Relaxed structures from a DFT study of Zn on Al's site near the interface of amorphous Al2O3 on amorphous InGaZn4O7

They can include metastable forms and reference structures, such as a clean host or a free molecule. Learned potentials proposed many of the starting structures, and made any amorphous part.

A periodic cell (Al51Ga11In11O155Zn45, charge -1), relaxed in HSE06:
273
Lattice="11 0 0 0 11 0 0 0 25.5228" pbc="T T T"
Al 3.611 1.344 0.034
Zn 3.567 4.395 0.039
Zn 0.546 1.334 0.187
O 5.516 3.889 0.165
O 8.555 7.761 0.163
Al 10.681 4.588 0.333
Zn 2.231 6.981 0.366
Zn 10.51 7.912 0.426
Zn 5.08 8.636 0.355
Ga 6.638 0.498 0.491
O 6.994 9.73 0.559
In 7.565 5.824 0.658
O 3.195 8.844 0.765
Zn 8.615 2.285 1.424
O 2.989 5.616 1.422
O 5.998 7.204 1.406
O 3.956 1.858 1.69
O 10.429 1.551 1.829
O 6.861 1.358 2.098
O 7.769 3.972 2.059
O 10.861 4.482 2.117
O 0.863 7.606 2.093
In 7.742 8.451 2.094
In 5.714 3.195 2.26
Zn 4.455 6.526 2.375
O 8.629 6.579 2.535
Zn 1.356 5.707 2.571
Zn 2.365 8.911 2.609
Zn 10.742 10.889 2.801
O 9.535 9.364 2.917
Ga 3.05 0.961 3.047
O 1.686 10.69 3
Zn 0.331 2.79 3.15
O 4.863 4.875 3.299
Zn 10.489 7.712 3.548
In 8.937 4.824 3.63
O 3.789 7.918 3.614
O 6.949 9.587 3.609
O 4.397 0.018 3.842
O 2.176 2.455 3.784
Zn 6.296 0.649 3.852
O 5.549 2.55 4.351
O 1.959 5.468 4.437
Zn 5.292 8.935 4.432
In 3.43 3.86 4.641
Ga 8.629 10.015 4.56
O 10.204 3.385 4.683
O 10.263 0.156 4.771
Zn 5.75 5.71 4.825
O 0.903 8.369 4.873
O 9.967 6.284 4.995
Zn 2.596 7.326 5.073
O 7.67 0.427 5.336
O 7.579 5.022 5.273
Zn 0.946 10.297 5.309
O 6.332 7.367 5.54
Zn 4.25 0.452 5.733
In 0.388 4.825 5.725
O 8.924 8.606 5.701
Zn 9.421 1.556 5.918
Ga 8.105 6.865 5.886
O 4.642 4.639 6.08
O 2.401 0.22 6.206
In 6.442 3.216 6.18
O 5.118 9.746 6.182
O 1.823 3.589 6.648
In 10.704 7.908 6.607
O 3.238 7.754 6.837
Zn 6.644 10.822 6.91
O 5.367 1.46 7.004
Zn 1.536 1.669 7.042
O 8.185 2.453 7.134
Zn 5.323 8.155 7.235
O 0.566 6.149 7.406
O 0.689 9.504 7.424
Zn 2.74 9.59 7.474
O 10.706 1.48 7.572
O 8.765 6.952 7.693
Zn 4.696 5.127 7.969
O 6.265 4.054 8.178
Zn 2.335 6.789 8.223
O 6.784 9.663 8.443
Zn 9.72 2.866 8.541
Ga 1.987 3.848 8.511
O 5.616 6.77 8.517
Zn 4.25 1.188 8.58
Zn 0.04 10.852 8.649
Zn 7.017 2.389 8.806
Zn 7.315 5.641 8.841
O 2.568 2.131 8.868
O 3.834 10.31 8.905
Zn 10.264 5.72 8.964
O 3.119 5.143 9.086
In 8.35 8.536 9.149
O 8.796 4.478 9.318
O 0.401 3.997 9.389
O 9.515 10.154 9.696
O 2.337 7.784 9.813
O 5.706 1.426 9.917
O 8.584 2.059 10.075
Zn 5.719 10.261 10.095
O 10.461 7.147 10.24
O 1.184 10.987 10.238
O 7.558 7.094 10.386
Zn 5.545 7.284 10.391
In 2.864 9.624 10.701
Ga 8.584 0.394 10.839
In 2.158 1.709 10.969
Ga 8.433 3.689 11.107
Ga 1.103 7.278 11.052
O 4.786 8.859 11.202
O 6.62 3.919 11.335
Zn 3.485 5.137 11.275
Ga 5.409 2.506 11.374
O 3.707 3.208 11.431
Zn 0.419 4.386 11.364
Zn 10.802 9.993 11.409
O 7.195 10.406 11.369
Zn 8.997 6.96 11.716
O 3.531 0.355 11.757
O 9.616 4.94 11.816
O 4.986 6.162 11.918
O 1.695 5.752 11.985
O 1.211 8.83 12.019
O 9.816 0.452 12.177
O 0.738 2.655 12.152
O 9.412 8.661 12.604
Zn 6.476 5.317 12.787
O 8.466 2.649 12.885
Zn 4.733 7.917 12.993
Zn 7.754 9.584 13.029
O 5.651 1.685 13.103
Ga 10.197 2.002 13.14
Al 4.167 0.546 13.371
O 8.029 6.233 13.603
Zn 0.007 8.599 13.688
Zn 9.706 5.308 13.772
O 3.047 7.443 13.751
Al 2.022 6.079 14.03
Ga 7.125 2.436 14.117
Zn 4.321 3.253 14.115
O 6.416 8.322 14.092
O 3.201 1.66 14.229
Zn 1.583 2.687 14.16
O 2.732 4.425 14.226
O 0.226 6.666 14.2
O 4.394 10.024 14.197
O 6.199 4.085 14.348
O 10.536 3.751 14.386
O 0.169 1.303 14.473
O 7.244 10.662 14.609
O 1.051 9.637 14.877
Al 7.615 7.312 14.967
Zn 2.84 8.928 14.966
Al 5.817 9.761 15.216
Al 0.316 0.034 15.594
O 7.773 1.906 15.787
O 9.1 7.829 15.828
Al 8.085 0.195 16.021
O 4.357 5.692 16.025
O 1.806 6.013 15.965
Al 0.176 6.739 16.03
O 9.671 10.468 16.042
Al 10.761 3.794 16.103
Al 2.953 4.478 16.149
Al 5.899 4.787 16.064
O 4.595 3.241 16.165
O 6.845 6.383 16.229
O 1.495 3.28 16.264
O 5.327 0.167 16.555
O 10.101 5.435 16.579
O 3.292 8.327 16.742
O 6.396 8.913 16.69
O 7.383 4.17 17.005
Al 9.761 8.974 16.973
O 0.88 0.58 17.09
Al 4.838 1.782 17.117
O 0.34 8.17 17.115
O 9.84 2.906 17.246
Al 3.53 6.548 17.412
Al 1.616 2.028 17.533
Al 7.953 2.552 17.535
Al 8.551 5.378 17.535
O 7.695 0.035 17.766
Al 6.422 7.465 17.786
Al 1.95 8.611 17.846
O 3.277 1.537 17.944
O 3.068 4.748 17.931
Al 6.055 10.237 17.961
O 6.156 2.344 18.224
O 5.04 6.554 18.451
O 7.782 6.605 18.568
O 2.393 7.154 18.676
O 9.468 9.435 18.675
O 2.182 10.021 18.847
O 1.09 2.964 18.93
O 8.794 1.907 19.088
Al 10.196 3.086 19.095
O 9.17 4.587 19.101
O 5.976 8.823 19.076
Al 8.918 0.143 19.231
Al 3.296 0.327 19.234
O 5.054 0.119 19.314
Al 2.502 4.208 19.473
Al 5.721 3.11 19.728
O 3.928 3.124 20.106
O 6.448 4.695 20.075
O 1.133 5.284 20.106
Al 8.177 5.632 20.146
Al 5.187 5.937 20.088
Al 9.991 8.514 20.068
O 0.712 8.406 20.199
O 10.659 0.244 20.273
Al 2.007 6.956 20.361
Al 1.163 10.141 20.424
O 9.314 7.009 20.47
Al 5.036 8.647 20.566
O 7.743 10.824 20.565
O 3.575 5.579 20.662
Al 6.081 0.347 20.822
O 2.431 0.418 20.787
O 10.526 3.017 20.944
O 3.313 8.337 20.994
O 5.875 2.062 21.145
O 5.849 7.166 21.199
Al 0.575 4.33 21.435
Al 10.735 1.418 21.669
O 9.501 9.191 21.654
O 5.299 9.996 21.654
Al 4.224 2.638 21.844
O 8.377 5.547 22.025
O 2.197 3.744 22.063
O 1.839 6.636 22.157
Al 9.021 7.298 22.191
Al 8.391 10.495 22.229
O 0.933 10.088 22.372
O 9.227 1.131 22.532
Al 3.283 5.332 22.515
Al 2.336 0.322 22.579
O 3.94 1.153 22.775
O 4.709 4.074 22.827
Al 2.983 8.064 22.755
O 1.054 1.621 22.938
O 6.833 0.322 23.019
O 10.79 4.8 22.969
O 7.629 7.926 23.015
Al 5.971 7.215 23.082
O 4.211 6.82 23.178
Al 8.955 4.583 23.34
O 10.433 7.491 23.269
O 7.554 3.38 23.402
Al 10.604 9.309 23.365
Al 5.064 10.575 23.374
O 3.253 9.846 23.48
Al 7.893 1.66 23.553
Al 0.817 6.355 23.655
Al 1.639 3.265 23.781
O 8.956 9.948 23.894
Al 6.039 4.215 24
O 2.272 5.09 24.094
O 5.747 8.868 24.077
O 6.534 5.875 24.212
O 1.933 7.871 24.219
Al 7.691 8.892 24.546
O 3.005 2.738 24.774
Al 2.111 9.573 24.992
O 5.038 0.411 25.078
O 0.386 3.164 25.105
O 9.072 4.745 25.12
O 0.29 9.537 25.077
O 8.014 1.476 25.275
O 0.337 6.156 25.421
O 2.166 0.321 25.485

A periodic cell (Al51Ga11In11O155Zn45, charge +1), relaxed in HSE06:
273
Lattice="11 0 0 0 11 0 0 0 25.5228" pbc="T T T"
O 2.179 0.317 0.008
Al 3.622 1.345 0.039
Zn 3.58 4.386 0.042
Zn 0.559 1.343 0.167
O 5.525 3.89 0.166
O 8.566 7.77 0.173
Al 10.694 4.596 0.336
Zn 2.273 6.953 0.325
Zn 10.528 7.915 0.411
Zn 5.097 8.647 0.363
Ga 6.649 0.508 0.488
O 7.003 9.738 0.572
In 7.58 5.841 0.652
O 3.207 8.834 0.766
Zn 8.623 2.312 1.4
O 3.007 5.615 1.43
O 6.022 7.215 1.425
O 3.971 1.867 1.696
O 10.439 1.57 1.82
O 6.876 1.371 2.097
O 7.78 3.998 2.057
O 10.872 4.494 2.124
O 0.869 7.614 2.103
In 7.753 8.467 2.104
In 5.734 3.207 2.253
Zn 4.473 6.529 2.372
Zn 1.369 5.721 2.564
O 8.673 6.612 2.567
Zn 2.375 8.894 2.589
Zn 10.706 10.908 2.76
Ga 3.062 0.972 3.037
O 9.542 9.37 2.953
O 1.685 10.687 3.042
Zn 0.335 2.805 3.152
O 4.885 4.883 3.312
Zn 10.489 7.694 3.528
In 8.946 4.838 3.63
O 3.807 7.92 3.625
O 6.968 9.6 3.641
Zn 6.317 0.646 3.838
O 2.181 2.449 3.799
O 4.4 0.021 3.853
O 5.558 2.537 4.353
O 1.966 5.483 4.449
Zn 5.299 8.944 4.426
In 3.438 3.877 4.615
Ga 8.66 10.017 4.593
O 10.211 3.409 4.694
O 10.287 0.175 4.771
Zn 5.758 5.741 4.838
O 0.943 8.399 4.877
O 9.963 6.327 5.034
Zn 2.626 7.331 5.087
Zn 1.066 10.356 5.076
O 7.581 5.034 5.275
O 7.688 0.436 5.358
O 6.349 7.386 5.585
Zn 4.248 0.489 5.727
In 0.392 4.848 5.734
O 8.926 8.651 5.801
Zn 9.425 1.553 5.924
Ga 8.134 6.873 5.906
O 4.646 4.637 6.075
O 2.394 0.209 6.207
In 6.45 3.235 6.154
O 5.098 9.761 6.185
In 10.756 7.967 6.587
O 1.798 3.579 6.667
O 3.28 7.749 6.869
Zn 6.638 10.828 6.898
O 5.366 1.465 7.021
Zn 1.494 1.66 7.007
O 8.179 2.466 7.136
Zn 5.342 8.179 7.256
O 0.571 6.182 7.414
Zn 2.732 9.595 7.462
O 10.684 1.457 7.596
O 0.754 9.407 7.61
O 8.725 6.909 7.733
Zn 4.674 5.12 7.955
O 6.265 4.065 8.174
Zn 2.321 6.806 8.248
O 6.715 9.607 8.418
Zn 9.719 2.873 8.548
Ga 1.971 3.828 8.52
O 5.608 6.756 8.524
Zn 4.224 1.201 8.58
Zn 0.027 10.83 8.66
Zn 7 2.383 8.786
Zn 7.315 5.641 8.831
O 2.527 2.099 8.894
Zn 10.254 5.74 8.941
O 3.823 10.31 8.925
O 3.113 5.122 9.092
In 8.331 8.522 9.122
O 8.788 4.486 9.334
O 0.383 4.007 9.393
O 9.481 10.141 9.687
O 5.692 1.426 9.911
O 2.395 7.717 9.895
O 8.562 2.059 10.063
Zn 5.689 10.265 10.082
O 10.464 7.127 10.276
O 1.139 10.945 10.307
O 7.543 7.1 10.395
Zn 5.528 7.269 10.396
In 2.85 9.603 10.706
Ga 8.561 0.393 10.807
In 2.151 1.698 10.99
Ga 8.413 3.684 11.104
Ga 1.1 7.246 11.08
Zn 3.479 5.129 11.249
O 4.789 8.858 11.21
O 6.601 3.925 11.332
O 7.172 10.397 11.339
Ga 5.402 2.504 11.373
O 3.697 3.2 11.445
Zn 0.399 4.378 11.359
Zn 10.772 9.966 11.445
Zn 8.986 6.938 11.71
O 3.517 0.33 11.761
O 9.6 4.921 11.831
O 4.962 6.175 11.933
O 1.689 5.732 12.027
O 0.719 2.645 12.15
O 1.203 8.804 12.062
O 9.773 0.439 12.167
O 9.421 8.688 12.579
Zn 6.465 5.313 12.784
O 8.447 2.634 12.872
Zn 4.749 7.934 13.001
Zn 7.738 9.61 13.014
O 5.638 1.675 13.099
Ga 10.177 1.999 13.13
Al 4.163 0.532 13.371
O 8.028 6.255 13.581
Zn 10.965 8.576 13.733
Zn 9.672 5.273 13.785
O 3.04 7.434 13.774
Al 1.982 6.039 14.009
Ga 7.115 2.419 14.116
Zn 4.316 3.24 14.107
O 6.426 8.348 14.069
O 3.195 1.642 14.233
Zn 1.577 2.665 14.154
O 2.72 4.404 14.221
O 0.197 6.654 14.188
O 4.385 10.001 14.197
O 6.196 4.081 14.339
O 0.172 1.257 14.43
O 10.515 3.714 14.392
O 7.237 10.689 14.59
O 1.059 9.637 14.865
Al 7.599 7.32 14.963
Zn 2.837 8.933 14.988
Al 5.822 9.784 15.223
Al 0.295 0.023 15.592
O 7.779 1.912 15.782
O 9.102 7.81 15.806
O 1.779 5.992 15.933
Al 8.081 0.2 16.017
O 4.326 5.675 16.021
Al 0.157 6.732 16.025
O 9.658 10.442 16.018
Al 10.754 3.779 16.111
Al 2.911 4.463 16.134
Al 5.907 4.779 16.057
O 4.59 3.246 16.155
O 6.754 6.407 16.177
O 1.483 3.255 16.253
O 5.333 0.167 16.547
O 10.106 5.419 16.578
O 3.26 8.312 16.739
O 6.434 8.928 16.677
O 7.401 4.188 16.989
Al 9.734 8.959 16.978
O 0.846 0.592 17.084
Al 4.839 1.784 17.117
O 0.328 8.171 17.096
O 9.833 2.906 17.261
Al 3.52 6.536 17.43
Al 1.618 2.025 17.546
Al 7.948 2.549 17.539
Al 8.599 5.338 17.578
O 7.702 0.057 17.762
Al 6.418 7.46 17.769
O 3.276 1.525 17.931
O 3.047 4.743 17.91
Al 1.921 8.606 17.869
Al 6.069 10.246 17.969
O 6.155 2.365 18.209
O 5.042 6.529 18.431
O 7.794 6.599 18.523
O 2.391 7.148 18.675
O 9.459 9.441 18.668
O 2.178 10.039 18.823
O 1.095 2.969 18.929
O 8.782 1.919 19.102
Al 10.198 3.077 19.12
O 9.187 4.589 19.133
O 5.95 8.812 19.051
Al 8.922 0.154 19.243
Al 3.312 0.327 19.237
O 5.073 0.131 19.314
Al 2.514 4.214 19.488
Al 5.736 3.116 19.728
O 3.939 3.129 20.095
O 6.461 4.706 20.067
O 1.137 5.287 20.103
Al 5.194 5.94 20.087
Al 9.985 8.527 20.067
Al 8.172 5.64 20.159
O 0.712 8.414 20.161
O 10.659 0.254 20.262
Al 2.008 6.958 20.367
Al 1.162 10.15 20.419
O 9.285 7.032 20.461
O 3.576 5.581 20.649
Al 5.036 8.652 20.564
O 7.744 10.814 20.562
O 2.437 0.42 20.778
Al 6.091 0.355 20.847
O 10.542 3.014 20.953
O 3.308 8.342 20.982
O 5.887 2.075 21.143
O 5.856 7.172 21.189
Al 0.583 4.335 21.439
Al 10.745 1.413 21.679
O 9.516 9.201 21.656
O 5.295 9.996 21.653
Al 4.235 2.647 21.843
O 8.389 5.555 22.029
O 2.208 3.75 22.061
O 1.843 6.64 22.155
Al 9.024 7.306 22.193
Al 8.395 10.495 22.231
O 0.938 10.093 22.355
O 9.231 1.13 22.527
Al 3.293 5.34 22.518
Al 2.347 0.325 22.57
O 3.951 1.157 22.765
O 4.719 4.086 22.823
Al 2.984 8.076 22.75
O 1.066 1.619 22.946
O 6.833 0.332 23
O 10.8 4.808 22.971
O 7.633 7.938 23.015
Al 5.976 7.226 23.084
O 4.216 6.835 23.167
Al 8.966 4.589 23.343
O 10.438 7.498 23.27
O 7.563 3.39 23.402
Al 10.609 9.319 23.362
Al 5.067 10.579 23.376
Al 7.897 1.669 23.543
O 3.253 9.858 23.483
Al 0.817 6.36 23.651
Al 1.651 3.27 23.781
O 8.96 9.955 23.897
Al 6.049 4.224 24
O 2.289 5.098 24.098
O 5.755 8.878 24.083
O 6.536 5.887 24.218
O 1.937 7.88 24.214
Al 7.699 8.898 24.551
O 3.013 2.734 24.773
Al 2.12 9.577 24.999
O 5.048 0.416 25.079
O 0.397 3.174 25.104
O 9.083 4.754 25.125
O 0.298 9.55 25.074
O 8.019 1.483 25.266
O 0.355 6.162 25.424
